Relaxed crystal structures

YAl3Cl12 (P3112), relaxed in r2SCAN+rVV10:
{"group": "P3_112", "cell": {"a": 10.339, "c": 15.325}, "sites": [["Y", "3a", 0.1692, 0.8308, "1/3"], ["Al", "3b", 0.9284, 0.0716, "5/6"], ["Al", "6c", 0.0301, 0.4428, 0.2654], ["Cl", "6c", 0.0094, 0.1754, 0.5144], ["Cl", "6c", 0.0206, 0.4781, 0.6088], ["Cl", "6c", 0.1581, 0.3391, 0.2845], ["Cl", "6c", 0.1613, 0.5035, 0.8042], ["Cl", "6c", 0.2799, 0.13, 0.3851], ["Cl", "6c", 0.5007, 0.1812, 0.8755]]}

AlCl3 (C2/m), relaxed in r2SCAN+rVV10:
{"group": "C2/m", "cell": {"a": 5.924, "b": 10.254, "c": 6.12, "beta": 108.36}, "sites": [["Al", "4g", 0, 0.1665, 0], ["Cl", "4i", 0.2165, 0, 0.2294], ["Cl", "8j", 0.2478, 0.1783, 0.7727]]}

BiAlSeCl4 (I-4), relaxed in r2SCAN+rVV10:
{"group": "I-4", "cell": {"a": 11.931, "c": 11.15}, "sites": [["Bi", "8g", 0.061, 0.1589, 0.1206], ["Al", "8g", 0.0721, 0.3025, 0.4629], ["Se", "8g", 0.0561, 0.1483, 0.8679], ["Cl", "8g", 0.0519, 0.1359, 0.3873], ["Cl", "8g", 0.0848, 0.6326, 0.5191], ["Cl", "8g", 0.1073, 0.6515, 0.1818], ["Cl", "8g", 0.1822, 0.2999, 0.6158]]}

Bi2AlSe2BrCl4 (P-1), relaxed in r2SCAN+rVV10:
{"group": "P-1", "cell": {"a": 6.827, "b": 8.217, "c": 11.319, "alpha": 68.86, "beta": 73.73, "gamma": 72.49}, "sites": [["Bi", "2i", 0.2786, 0.1208, 0.1235], ["Bi", "2i", 0.2788, 0.6133, 0.1309], ["Al", "2i", 0.1646, 0.2285, 0.4624], ["Se", "2i", 0.4316, 0.7103, 0.8652], ["Se", "2i", 0.4392, 0.2104, 0.8562], ["Br", "1a", 0, 0, 0], ["Br", "1c", 0, 0.5, 0], ["Cl", "2i", 0.051, 0.1534, 0.6668], ["Cl", "2i", 0.0604, 0.6487, 0.6618], ["Cl", "2i", 0.3353, 0.9888, 0.4095], ["Cl", "2i", 0.3493, 0.4229, 0.4154]]}

Al2SnCl8 (C2/c), relaxed in r2SCAN+rVV10:
{"group": "C2/c", "cell": {"a": 19.161, "b": 6.943, "c": 12.338, "beta": 132.13}, "sites": [["Al", "8f", 0.0977, 0.22, 0.1819], ["Sn", "4e", 0, 0.6074, 0.25], ["Cl", "8f", 0.0482, 0.3014, 0.4462], ["Cl", "8f", 0.1346, 0.2203, 0.0523], ["Cl", "8f", 0.1248, 0.0576, 0.7756], ["Cl", "8f", 0.1727, 0.4451, 0.3443]]}

AlSnF5 (Immm), relaxed in r2SCAN+rVV10:
{"group": "Immm", "cell": {"a": 3.723, "b": 6.776, "c": 8.146}, "sites": [["Al", "2a", 0, 0, 0], ["Sn", "2c", 0.5, 0.5, 0], ["F", "2b", 0, 0.5, 0.5], ["F", "4g", 0, 0.2685, 0], ["F", "4i", 0, 0, 0.2171]]}

AlICl2 (C2/m), relaxed in r2SCAN+rVV10:
{"group": "C2/m", "cell": {"a": 12.714, "b": 7.367, "c": 7.403, "beta": 129.54}, "sites": [["Al", "4i", 0.1539, 0, 0.094], ["I", "4i", 0.1956, 0, 0.8104], ["Cl", "4g", 0, 0.2173, 0], ["Cl", "4i", 0.3153, 0, 0.4542]]}

AlCl3 (C2/m), relaxed in r2SCAN+rVV10:
{"group": "C2/m", "cell": {"a": 11.864, "b": 6.743, "c": 6.944, "beta": 126.2}, "sites": [["Al", "4i", 0.1569, 0, 0.0853], ["Cl", "4i", 0.1917, 0, 0.8226], ["Cl", "4g", 0, 0.2376, 0], ["Cl", "4i", 0.3227, 0, 0.4448]]}

AlF3 (Pm-3m), relaxed in r2SCAN+rVV10:
{"group": "Pm-3m", "cell": {"a": 3.589}, "sites": [["Al", "1a", 0, 0, 0], ["F", "3d", 0.5, 0, 0]]}

PbAl2Br8 (C2/m), relaxed in r2SCAN+rVV10:
{"group": "C2/m", "cell": {"a": 14.058, "b": 8.038, "c": 6.69, "beta": 97.47}, "sites": [["Pb", "2a", 0, 0, 0], ["Al", "4i", 0.186, 0, 0.6378], ["Br", "4i", 0.1842, 0, 0.2892], ["Br", "4i", 0.342, 0, 0.7765], ["Br", "8j", 0.1006, 0.2298, 0.7333]]}

SmAl3Br12 (P3121), relaxed in r2SCAN+rVV10:
{"group": "P3_121", "cell": {"a": 10.256, "c": 18.223}, "sites": [["Sm", "3a", 0.2735, 0, "1/3"], ["Al", "3b", 0.8952, 0, "5/6"], ["Al", "6c", 0.3099, 0.6776, 0.6083], ["Br", "6c", 0.0288, 0.7839, 0.0623], ["Br", "6c", 0.0742, 0.8733, 0.4692], ["Br", "6c", 0.0767, 0.4996, 0.5529], ["Br", "6c", 0.1187, 0.4169, 0.9792], ["Br", "6c", 0.2113, 0.4977, 0.2019], ["Br", "6c", 0.2357, 0.7026, 0.378]]}

BiAlTeCl4 (I-4), relaxed in r2SCAN+rVV10:
{"group": "I-4", "cell": {"a": 12.208, "c": 11.465}, "sites": [["Bi", "8g", 0.0581, 0.1652, 0.1242], ["Al", "8g", 0.0728, 0.2997, 0.4576], ["Te", "8g", 0.0556, 0.1585, 0.8612], ["Cl", "8g", 0.0487, 0.1366, 0.3877], ["Cl", "8g", 0.0781, 0.6326, 0.5142], ["Cl", "8g", 0.112, 0.6477, 0.1848], ["Cl", "8g", 0.1845, 0.2947, 0.6028]]}
